Relaxed surfaces of W (Pm-3n)

Miller indices refer to the conventional cell with roughly a = 5.1 Å. A slab's termination, or an adsorbate's site, needn't be the most stable one. Unless it was free, the lattice is the bulk crystal's, which may come from another functional.

A (100) slab (W32), relaxed in RPBE:
32
Lattice="7.213 0 0 0 7.213 0 0 0 24.9407" pbc="T T F"
W 1.803 1.803 7.602
W 0.034 0.034 8.662
W 3.573 3.573 8.662
W 4.499 0.919 8.806
W 6.32 2.688 8.806
W 0.919 4.499 8.806
W 2.688 6.32 8.806
W 5.41 5.41 9.56
W 1.803 1.803 10.032
W 3.606 0 11.223
W 6.314 0.887 11.206
W 4.505 2.719 11.206
W 0 3.606 11.223
W 2.719 4.505 11.206
W 0.887 6.314 11.206
W 5.41 5.41 12.292
W 1.803 1.803 12.649
W 0 0 13.718
W 4.494 0.899 13.735
W 6.326 2.708 13.735
W 3.607 3.607 13.718
W 0.899 4.494 13.735
W 2.708 6.326 13.735
W 5.41 5.41 14.908
W 1.803 1.803 15.381
W 6.294 0.893 16.135
W 4.525 2.714 16.135
W 2.714 4.525 16.135
W 0.893 6.294 16.135
W 7.179 3.64 16.278
W 3.64 7.179 16.278
W 5.41 5.41 17.338

A (100) slab with CO added as an adsorbate (COW32), relaxed in RPBE with the first 17 atoms held:
34
Lattice="7.213 0 0 0 7.213 0 0 0 24.9407" pbc="T T F"
W 1.803 1.803 6.352
W 0.034 0.034 7.412
W 3.573 3.573 7.412
W 4.499 0.919 7.556
W 6.32 2.688 7.556
W 0.919 4.499 7.556
W 2.688 6.32 7.556
W 5.41 5.41 8.31
W 1.803 1.803 8.782
W 3.606 0 9.973
W 6.314 0.887 9.956
W 4.505 2.719 9.956
W 0 3.606 9.973
W 2.719 4.505 9.956
W 0.887 6.314 9.956
W 5.41 5.41 11.042
W 1.803 1.803 11.399
W 4.502 0.9 12.488
W 6.328 2.709 12.491
W 3.614 3.605 12.481
W 0.902 4.498 12.47
W 2.713 6.327 12.477
W 0.01 7.208 12.462
W 5.43 5.419 13.641
W 1.806 1.805 14.094
W 2.679 4.542 14.848
W 6.306 0.892 14.878
W 0.886 6.318 14.885
W 4.514 2.713 15.015
W 7.207 3.645 14.982
W 3.664 7.177 15.024
W 5.458 5.485 16.161
C 4.479 3.611 16.799
O 4.664 4.285 17.838

A (100) slab with CO added as an adsorbate (COW32), relaxed in RPBE with the first 17 atoms held:
34
Lattice="7.213 0 0 0 7.213 0 0 0 24.9407" pbc="T T F"
W 1.803 1.803 6.352
W 0.034 0.034 7.412
W 3.573 3.573 7.412
W 4.499 0.919 7.556
W 6.32 2.688 7.556
W 0.919 4.499 7.556
W 2.688 6.32 7.556
W 5.41 5.41 8.31
W 1.803 1.803 8.782
W 3.606 0 9.973
W 6.314 0.887 9.956
W 4.505 2.719 9.956
W 0 3.606 9.973
W 2.719 4.505 9.956
W 0.887 6.314 9.956
W 5.41 5.41 11.042
W 1.803 1.803 11.399
W 4.494 0.897 12.482
W 6.322 2.705 12.474
W 3.609 3.609 12.466
W 0.897 4.494 12.482
W 2.705 6.322 12.474
W 7.207 7.207 12.493
W 5.393 5.393 13.64
W 1.804 1.804 14.067
W 4.521 2.705 14.876
W 2.705 4.521 14.876
W 6.294 0.909 14.956
W 7.158 3.641 14.994
W 0.909 6.294 14.956
W 3.641 7.158 14.994
W 5.386 5.386 16.184
C 6.857 6.857 16.618
O 6.411 6.411 17.75

A (100) slab with CO added as an adsorbate (COW32), relaxed in RPBE with the first 17 atoms held:
34
Lattice="7.213 0 0 0 7.213 0 0 0 24.9407" pbc="T T F"
W 1.803 1.803 6.352
W 0.034 0.034 7.412
W 3.573 3.573 7.412
W 4.499 0.919 7.556
W 6.32 2.688 7.556
W 0.919 4.499 7.556
W 2.688 6.32 7.556
W 5.41 5.41 8.31
W 1.803 1.803 8.782
W 3.606 0 9.973
W 6.314 0.887 9.956
W 4.505 2.719 9.956
W 0 3.606 9.973
W 2.719 4.505 9.956
W 0.887 6.314 9.956
W 5.41 5.41 11.042
W 1.803 1.803 11.399
W 4.504 0.899 12.476
W 6.324 2.715 12.489
W 3.612 3.607 12.474
W 0.892 4.495 12.489
W 2.708 6.315 12.476
W 0 7.207 12.474
W 5.417 5.402 13.665
W 1.785 1.822 14.092
W 6.305 0.881 14.873
W 4.534 2.71 14.904
W 2.726 4.515 14.872
W 0.896 6.286 14.904
W 7.192 3.627 15.027
W 3.637 7.184 15.121
W 5.424 5.393 16.095
C 2.92 0.68 16.896
O 2.554 1.043 17.944

A (100) slab (W24), relaxed in r2SCAN with the first 8 atoms held:
24
Lattice="5.0542 0 0 0 5.0542 0 0 0 28.639" pbc="T T F"
W 0 2.527 12.424
W 1.264 0 13.688
W 3.791 0 13.688
W 2.527 2.527 13.688
W 0 2.527 14.951
W 0 0 16.215
W 2.527 1.264 16.215
W 2.527 3.791 16.215
W 0 2.527 7.511
W 2.527 2.527 8.541
W 1.26 0 8.686
W 3.795 0 8.686
W 0 2.527 9.887
W 2.527 1.266 11.127
W 2.527 3.788 11.127
W 0 0 11.176
W 0 2.527 17.517
W 1.25 0 18.711
W 3.804 0 18.711
W 2.527 2.527 18.702
W 0 2.527 20.204
W 2.527 1.251 21.056
W 2.527 3.803 21.056
W 0 0 21.175

A (100) slab (W48), relaxed in r2SCAN:
48
Lattice="7.1477 0 0 0 7.1477 0 0 0 29.9026" pbc="T T F"
W 1.787 1.787 7.566
W 3.545 0.029 8.644
W 0.029 3.545 8.644
W 6.263 0.91 8.786
W 4.458 2.664 8.786
W 2.664 4.458 8.786
W 0.91 6.263 8.786
W 5.361 5.361 9.571
W 1.787 1.787 9.954
W 4.464 0.879 11.172
W 6.258 2.695 11.172
W 3.577 3.577 11.193
W 0.879 4.464 11.172
W 2.695 6.258 11.172
W 7.144 7.144 11.193
W 5.361 5.361 12.306
W 1.787 1.787 12.516
W 6.25 0.889 13.692
W 4.471 2.685 13.692
W 7.143 3.579 13.698
W 2.685 4.471 13.692
W 0.889 6.25 13.692
W 3.579 7.143 13.698
W 5.361 5.361 14.865
W 1.787 1.787 15.037
W 0.005 0.005 16.205
W 4.463 0.897 16.211
W 6.258 2.677 16.211
W 3.569 3.569 16.205
W 0.897 4.463 16.211
W 2.677 6.258 16.211
W 5.361 5.361 17.387
W 1.787 1.787 17.596
W 3.57 0.003 18.709
W 6.269 0.89 18.73
W 4.452 2.684 18.73
W 0.003 3.57 18.709
W 2.684 4.452 18.73
W 0.89 6.269 18.73
W 5.361 5.361 19.948
W 1.787 1.787 20.331
W 4.484 0.885 21.116
W 6.238 2.689 21.116
W 0.885 4.484 21.116
W 2.689 6.238 21.116
W 3.603 3.603 21.259
W 7.119 7.119 21.259
W 5.361 5.361 22.337

A (110) slab (W24), relaxed in r2SCAN with the first 8 atoms held:
24
Lattice="5.0542 0 0 0 7.1477 0 0 0 24.5681" pbc="T T F"
W 0 4.467 10.944
W 2.527 6.254 10.944
W 0 0 11.837
W 2.527 3.574 11.837
W 2.527 0.893 12.731
W 0 2.68 12.731
W 1.264 5.361 13.624
W 3.791 5.361 13.624
W 0 1.242 7.642
W 2.527 2.332 7.642
W 0 3.687 8.23
W 2.527 7.034 8.23
W 2.527 4.439 9.164
W 0 6.282 9.164
W 1.264 1.787 10.113
W 3.791 1.787 10.113
W 0 0.874 14.501
W 2.527 2.7 14.501
W 0 3.616 15.478
W 2.527 7.106 15.478
W 2.527 4.507 16.239
W 0 6.214 16.239
W 1.264 1.787 16.982
W 3.791 1.787 16.982

A (210) slab (W80), relaxed in r2SCAN:
80
Lattice="5.0542 0 0 0 22.603 0 0 0 26.0415" pbc="T T F"
W 0 0.101 7.603
W 0 4.68 8.141
W 0 16.005 8.144
W 2.527 0.534 8.517
W 2.527 3.404 8.474
W 2.527 6.083 8.516
W 2.527 14.725 8.498
W 2.527 17.474 8.536
W 2.527 11.771 8.607
W 1.252 9.051 8.659
W 3.802 9.051 8.659
W 1.25 20.433 8.699
W 3.804 20.433 8.699
W 0 2.332 9.059
W 0 13.725 9.055
W 0 6.817 9.54
W 0 18.127 9.582
W 0 11.336 9.974
W 0 0.052 10.246
W 2.527 7.285 10.741
W 2.527 13.013 10.705
W 2.527 1.708 10.755
W 1.266 4.517 10.777
W 3.788 4.517 10.777
W 2.527 10.163 10.761
W 1.272 15.841 10.765
W 3.782 15.841 10.765
W 2.527 18.628 10.759
W 2.527 21.488 10.85
W 0 9.06 11.318
W 0 20.353 11.402
W 0 13.551 11.833
W 0 2.286 11.9
W 0 6.791 12.449
W 0 18.09 12.472
W 2.527 2.832 13.049
W 2.527 5.651 13.021
W 2.527 8.47 12.993
W 1.264 11.283 12.974
W 3.79 11.283 12.974
W 2.527 14.149 12.99
W 2.527 16.952 13.021
W 1.264 0.019 13.067
W 3.79 0.019 13.067
W 2.527 19.756 13.051
W 0 4.511 13.592
W 0 15.815 13.569
W 0 9.015 14.141
W 0 20.354 14.208
W 0 13.551 14.639
W 0 2.241 14.723
W 2.527 12.417 15.191
W 2.527 1.139 15.28
W 2.527 4.017 15.301
W 1.266 6.784 15.264
W 3.788 6.784 15.264
W 2.527 9.593 15.287
W 2.527 15.276 15.283
W 1.272 18.063 15.276
W 3.782 18.063 15.276
W 2.527 20.892 15.337
W 0 11.25 15.796
W 0 22.568 16.067
W 0 4.484 16.501
W 0 15.778 16.46
W 0 8.969 16.983
W 0 20.179 16.987
W 1.25 13.472 17.342
W 3.804 13.472 17.342
W 1.252 2.25 17.382
W 3.802 2.25 17.382
W 2.527 22.133 17.434
W 2.527 5.218 17.525
W 2.527 10.767 17.524
W 2.527 16.431 17.505
W 2.527 19.18 17.543
W 2.527 7.897 17.567
W 0 6.621 17.901
W 0 17.899 17.898
W 0 11.201 18.438

A (211) slab (W40), relaxed in r2SCAN:
40
Lattice="7.1477 0 0 0 8.7541 0 0 0 24.0251" pbc="T T F"
W 2.443 3.85 7.623
W 4.705 8.227 7.623
W 1.894 0.638 7.949
W 5.254 5.015 7.949
W 7.135 2.875 7.957
W 0.012 7.252 7.957
W 4.314 2.281 8.427
W 2.833 6.658 8.427
W 6.203 0.791 9.408
W 0.944 5.168 9.408
W 1.744 2.143 9.937
W 5.404 6.521 9.937
W 3.576 4.366 9.986
W 3.572 8.743 9.986
W 6.295 3.662 10.446
W 0.853 8.039 10.446
W 4.486 2.191 11.496
W 2.661 6.568 11.496
W 0 1.459 12.013
W 1.779 3.648 12.013
W 0 5.836 12.013
W 5.369 8.025 12.013
W 2.661 0.727 12.529
W 4.486 5.104 12.529
W 6.295 3.634 13.579
W 0.853 8.011 13.579
W 3.576 2.929 14.039
W 3.572 7.306 14.039
W 5.404 0.775 14.088
W 1.744 5.152 14.088
W 0.944 2.127 14.617
W 6.203 6.504 14.617
W 2.833 0.637 15.598
W 4.314 5.014 15.598
W 0.012 0.043 16.069
W 5.254 2.28 16.076
W 7.135 4.42 16.069
W 1.894 6.657 16.076
W 2.443 3.445 16.402
W 4.705 7.822 16.402

A (310) slab (W112), relaxed in r2SCAN:
112
Lattice="5.0542 0 0 0 31.9655 0 0 0 25.9279" pbc="T T F"
W 1.251 29.627 7.668
W 3.803 29.627 7.668
W 2.527 0.302 7.945
W 2.527 16.573 7.896
W 0 4.519 7.992
W 0 20.498 8.006
W 2.527 3.19 8.191
W 2.527 19.233 8.169
W 0 11.224 8.342
W 0 27.23 8.305
W 0 2.141 8.608
W 2.527 5.901 8.561
W 0 18.083 8.625
W 2.527 21.89 8.578
W 1.257 8.808 9.111
W 3.798 8.808 9.111
W 1.255 24.815 9.14
W 3.799 24.815 9.14
W 2.527 27.501 9.23
W 2.527 11.504 9.308
W 0 31.66 9.286
W 0 15.677 9.383
W 2.527 14.386 9.597
W 0 6.417 9.695
W 0 22.421 9.712
W 2.527 30.375 9.879
W 0 13.225 10.082
W 2.527 1.227 10.199
W 2.527 17.214 10.182
W 0 29.218 10.255
W 1.271 3.999 10.581
W 3.783 3.999 10.581
W 1.269 19.995 10.584
W 3.785 19.995 10.584
W 2.527 6.749 10.918
W 0 10.809 10.943
W 2.527 22.753 10.924
W 0 26.817 11.02
W 0 1.601 11.371
W 2.527 9.577 11.378
W 0 17.609 11.368
W 2.527 25.584 11.43
W 2.527 12.409 11.693
W 0 8.374 11.777
W 0 24.379 11.807
W 2.527 28.348 11.77
W 1.269 15.171 12.089
W 3.786 15.171 12.089
W 1.265 31.153 12.21
W 3.789 31.153 12.21
W 2.527 2.025 12.602
W 0 5.991 12.56
W 2.527 18.009 12.609
W 0 21.977 12.563
W 0 12.802 12.897
W 2.527 4.795 12.964
W 2.527 20.778 12.964
W 0 28.753 13.031
W 2.527 7.564 13.326
W 2.527 23.546 13.319
W 0 3.599 13.368
W 0 19.578 13.365
W 1.265 10.402 13.718
W 3.789 10.402 13.718
W 1.269 26.384 13.839
W 3.786 26.384 13.839
W 0 17.176 14.121
W 0 1.216 14.151
W 2.527 13.207 14.158
W 2.527 29.147 14.235
W 2.527 0.012 14.55
W 2.527 15.971 14.498
W 0 7.989 14.557
W 0 23.946 14.56
W 0 14.738 14.908
W 2.527 2.84 15.01
W 2.527 18.802 15.003
W 0 30.746 14.985
W 1.271 5.59 15.347
W 3.783 5.59 15.347
W 1.269 21.56 15.343
W 3.785 21.56 15.343
W 2.527 8.363 15.729
W 0 12.337 15.673
W 2.527 24.341 15.746
W 0 28.33 15.846
W 2.527 11.18 16.049
W 0 3.173 16.233
W 0 19.134 16.216
W 2.527 27.169 16.331
W 0 25.878 16.545
W 0 9.895 16.642
W 2.527 30.051 16.62
W 2.527 14.054 16.698
W 1.257 0.782 16.817
W 3.798 0.782 16.817
W 1.255 16.74 16.788
W 3.799 16.74 16.788
W 0 7.449 17.32
W 0 23.472 17.303
W 2.527 3.689 17.367
W 2.527 19.665 17.35
W 0 14.325 17.623
W 0 30.331 17.586
W 2.527 6.399 17.737
W 2.527 22.323 17.759
W 0 5.071 17.936
W 0 21.057 17.922
W 2.527 9.287 17.983
W 2.527 24.983 18.032
W 1.251 11.928 18.26
W 3.803 11.928 18.26

A (111) slab (W64), relaxed in r2SCAN:
64
Lattice="7.1477 0 0 0 12.3802 0 0 0 26.4122" pbc="T T F"
W 7.132 12.369 7.641
W 2.899 0.467 8.255
W 5.328 2.247 8.269
W 2.527 3.34 8.328
W 6.57 6.691 8.313
W 1.627 8.552 8.319
W 6.062 9.65 8.259
W 7.138 4.137 8.837
W 3.569 10.319 8.833
W 5.358 0.055 9.528
W 0.919 1.481 9.515
W 4.42 4.653 9.507
W 1.855 6.24 9.517
W 4.509 7.69 9.521
W 0.808 10.826 9.534
W 3.579 2.093 10.361
W 7.142 8.228 10.36
W 6.289 2.592 11.03
W 1.775 4.165 11.02
W 6.24 5.626 11.023
W 2.722 8.764 11.02
W 5.33 10.341 11.028
W 2.658 11.852 11.021
W 3.583 6.194 11.72
W 7.137 12.378 11.758
W 4.475 0.521 12.469
W 1.775 2.06 12.468
W 4.471 3.627 12.474
W 0.896 6.695 12.477
W 5.363 8.249 12.481
W 0.891 9.8 12.471
W 0.01 4.12 13.217
W 3.564 10.323 13.195
W 1.799 0.004 13.945
W 6.247 1.542 13.943
W 2.682 4.644 13.941
W 5.358 6.194 13.931
W 2.678 7.749 13.936
W 6.25 10.817 13.938
W 3.585 2.066 14.654
W 7.139 8.25 14.692
W 0.916 2.592 15.391
W 5.392 4.103 15.385
W 0.852 5.679 15.392
W 4.482 8.817 15.389
W 1.799 10.278 15.392
W 4.432 11.851 15.382
W 3.58 6.215 16.052
W 7.143 12.35 16.051
W 2.655 0.582 16.897
W 5.364 2.008 16.884
W 2.766 3.617 16.878
W 6.212 6.753 16.892
W 1.718 8.204 16.895
W 6.302 9.791 16.905
W 0.005 4.124 17.579
W 3.583 10.307 17.575
W 1.947 5.892 18.093
W 4.152 7.753 18.099
W 1.047 11.103 18.084
W 5.394 12.197 18.143
W 0.675 1.596 18.157
W 4.659 4.793 18.153
W 3.59 2.075 18.771

A (321) slab (W64), relaxed in r2SCAN:
64
Lattice="8.7541 0 0 2.918 10.9183 0 0 0 24.8709" pbc="T T F"
W 3.23 8.701 7.64
W 5.253 5.792 7.74
W 9.96 10.278 7.732
W 8.231 1.716 7.923
W 9.687 7.295 7.9
W 5.924 10.119 7.924
W 5.002 1.109 8.083
W 3.829 3.741 8.187
W 9.406 4.372 8.691
W 2.252 1.857 8.795
W 6.624 3.41 9
W 2.929 6.2 9.029
W 7.392 6.171 9.023
W 8.108 8.907 9.06
W 5.088 8.021 9.318
W 3.669 10.786 9.387
W 6.509 0.568 10.092
W 10.933 8.833 10.12
W 8.722 2.336 10.447
W 4.367 2.376 10.435
W 5.169 5.059 10.433
W 6.572 10.506 10.395
W 2.146 4.11 10.726
W 9.509 6.795 10.75
W 8.019 4.879 11.445
W 6.583 7.605 11.396
W 3.66 6.637 11.741
W 4.381 9.345 11.747
W 2.187 1.158 11.772
W 8.753 9.323 11.768
W 8.036 0.175 12.112
W 6.559 2.92 12.105
W 5.113 0.979 12.766
W 3.636 3.725 12.759
W 9.485 2.742 13.099
W 5.838 5.495 13.103
W 10.209 5.473 13.124
W 10.93 8.181 13.13
W 6.571 9.939 13.426
W 8.007 7.213 13.475
W 5.081 8.022 14.121
W 3.69 10.707 14.145
W 7.305 1.524 14.436
W 2.95 1.563 14.424
W 9.421 9.759 14.438
W 8.018 4.311 14.476
W 5.164 3.332 14.779
W 3.658 5.985 14.751
W 2.167 4.031 15.484
W 9.502 6.797 15.553
W 6.483 5.911 15.811
W 2.907 8.618 15.842
W 7.198 8.647 15.848
W 5.048 0.489 15.871
W 0.666 2.042 16.076
W 5.184 10.446 16.18
W 7.843 0.158 16.684
W 6.67 2.79 16.788
W 3.441 2.183 16.948
W 8.666 4.699 16.947
W 4.904 7.523 16.971
W 4.63 4.54 17.139
W 9.337 9.026 17.131
W 2.606 6.117 17.231

A (221) slab (W112), relaxed in r2SCAN:
112
Lattice="11.3015 0 0 -4.5206 13.5618 0 0 0 26.5331" pbc="T T F"
W 5.663 12.575 7.536
W 1.137 0.246 7.587
W 3.176 2.52 7.743
W 7.72 0.553 8.024
W 5.36 7.362 8.168
W 5.205 4.324 8.35
W 2.22 4.834 8.304
W -2.764 11.114 8.296
W 3.176 11.233 8.31
W -0.418 4.217 8.389
W -0.073 11.387 8.381
W 10.016 1.45 8.718
W 7.715 8.342 8.775
W 3.355 0.257 9.033
W 5.667 1.876 9.022
W 7.983 3.645 9.026
W 5.71 10.471 9.01
W 0.986 7.116 9.134
W 3.294 8.666 9.067
W 1.048 2.255 9.479
W -1.245 8.983 9.536
W -1.622 6.024 9.803
W 6.855 5.989 9.838
W 1.695 12.739 9.846
W 4 5.969 9.923
W -3.87 12.778 9.896
W 4.547 12.805 9.983
W 1.085 9.784 10.257
W 3.333 3.041 10.37
W 7.885 1.762 10.738
W 5.61 8.502 10.746
W -1.104 11.873 10.723
W -1.136 3.418 10.762
W 1.157 5.109 10.762
W 7.917 10.134 10.777
W 5.653 3.742 11.162
W 3.368 10.527 11.175
W 5.083 0.741 11.557
W 2.272 0.771 11.588
W 10.75 0.751 11.576
W -0.01 7.527 11.604
W 2.818 7.548 11.584
W 8.488 7.479 11.571
W 7.908 4.531 12
W 5.654 11.285 12.011
W 1.126 3.206 12.436
W 3.405 4.906 12.449
W 5.651 6.587 12.416
W -1.124 9.985 12.427
W 1.138 11.678 12.412
W 3.366 13.387 12.413
W -3.387 12.05 12.839
W -1.144 5.28 12.854
W 3.969 2.26 13.276
W 6.781 2.26 13.267
W 9.593 2.26 13.257
W 4.521 9.041 13.267
W 7.359 9.014 13.259
W 1.682 9.068 13.274
W 1.127 6.032 13.694
W -1.116 12.802 13.679
W 1.134 1.314 14.097
W 5.676 4.696 14.12
W 7.903 6.405 14.121
W -1.136 8.097 14.106
W 3.39 11.496 14.117
W 5.636 13.176 14.084
W 3.387 6.798 14.522
W 1.133 13.552 14.534
W -0.012 3.75 14.945
W 6.223 10.535 14.949
W -2.25 10.556 14.929
W 2.812 3.77 14.957
W 8.478 3.779 14.976
W 0.553 10.604 14.962
W 7.909 0.779 15.371
W 5.673 7.556 15.358
W 3.396 1.103 15.772
W 5.677 2.759 15.795
W -1.156 6.209 15.81
W 1.125 7.948 15.756
W 3.432 9.581 15.787
W -3.417 12.973 15.771
W 10.229 1.48 16.163
W 7.956 8.299 16.276
W 1.61 5.304 16.637
W 4.495 5.278 16.55
W 5.041 12.113 16.61
W 7.346 5.344 16.687
W -0.638 12.058 16.73
W 2.187 12.093 16.695
W -1.015 9.099 16.997
W 1.212 2.266 17.055
W -3.246 10.967 17.399
W 5.579 0.876 17.507
W 7.895 2.644 17.511
W -1.094 4.264 17.5
W 3.331 7.612 17.523
W 5.747 9.417 17.466
W 3.546 3.071 17.815
W 1.326 9.741 17.758
W 2.679 0.304 18.144
W 8.357 0.197 18.183
W -2.187 6.695 18.152
W 5.866 6.849 18.223
W 0.503 6.968 18.237
W 6.822 13.248 18.23
W 3.681 10.72 18.365
W 5.842 3.967 18.51
W 10.386 2 18.791
W 1.124 4.275 18.946
W 3.379 5.508 18.997
